Relaxed structures: HgI2 on PtSe2

In the stack, the two sheets are strained by up to about 3% to share a cell.

The stack (Hg11I22Pt18Se36), relaxed in r2SCAN+rVV10:
87
Lattice="9.7538 0 0 4.0411 21.5907 0 0 0 23.8138" pbc="T T F"
Se 7.666 0.398 6.99
Se 1.388 1.6 6.989
Se 4.862 2.805 6.988
Se 8.341 4.007 6.989
Se 2.064 5.203 6.994
Se 5.539 6.399 6.996
Se 9.014 7.597 6.996
Se 2.736 8.795 6.995
Se 6.209 9.995 6.991
Se 9.685 11.196 6.989
Se 3.409 12.396 6.989
Se 6.885 13.596 6.991
Se 10.362 14.797 6.994
Se 4.084 15.996 6.995
Se 7.56 17.197 6.995
Se 11.036 18.394 6.995
Se 4.757 19.588 6.994
Se 8.232 20.787 6.991
Pt 3.476 1.199 8.318
Pt 6.951 2.401 8.315
Pt 0.673 3.6 8.321
Pt 4.149 4.798 8.329
Pt 7.624 5.998 8.333
Pt 1.347 7.197 8.333
Pt 4.822 8.396 8.331
Pt 8.297 9.596 8.326
Pt 11.772 10.797 8.322
Pt 5.496 11.994 8.322
Pt 8.972 13.192 8.324
Pt 2.695 14.392 8.326
Pt 6.172 15.594 8.327
Pt 9.647 16.793 8.33
Pt 3.368 17.992 8.333
Pt 6.843 19.191 8.332
Pt 10.319 20.39 8.328
Pt 4.042 21.588 8.323
Se 5.565 0.804 9.644
Se 9.037 1.997 9.637
Se 2.759 3.189 9.65
Se 6.236 4.392 9.664
Se 9.712 5.595 9.67
Se 3.435 6.794 9.67
Se 6.91 7.997 9.666
Se 10.381 9.201 9.658
Se 4.101 10.398 9.654
Se 7.579 11.594 9.658
Se 11.06 12.794 9.662
Se 4.787 13.991 9.658
Se 8.263 15.186 9.656
Se 11.735 16.385 9.662
Se 5.454 17.588 9.668
Se 8.929 18.791 9.669
Se 12.405 19.993 9.668
Se 6.131 21.195 9.66
I 5.184 0.163 13.233
I 9.102 2.135 13.241
I 3.265 4.103 13.227
I 7.178 6.059 13.215
I 11.094 8.015 13.219
I 5.257 9.98 13.222
I 9.168 11.946 13.219
I 3.319 13.911 13.221
I 7.233 15.878 13.221
I 11.151 17.839 13.215
I 5.312 19.794 13.217
Hg 0.311 0.168 15.022
Hg 4.224 2.135 15.021
Hg 8.14 4.102 15.021
Hg 2.298 6.058 15.02
Hg 6.214 8.021 15.019
Hg 10.126 9.983 15.019
Hg 4.288 11.949 15.019
Hg 8.202 13.91 15.017
Hg 12.116 15.874 15.019
Hg 6.275 17.834 15.019
Hg 10.19 19.794 15.019
I 2.267 1.151 16.809
I 6.181 3.114 16.809
I 10.096 5.078 16.811
I 4.259 7.041 16.81
I 8.173 9.003 16.809
I 2.332 10.965 16.807
I 6.245 12.928 16.807
I 10.157 14.891 16.808
I 4.316 16.853 16.81
I 8.232 18.815 16.81
I 12.148 20.778 16.809
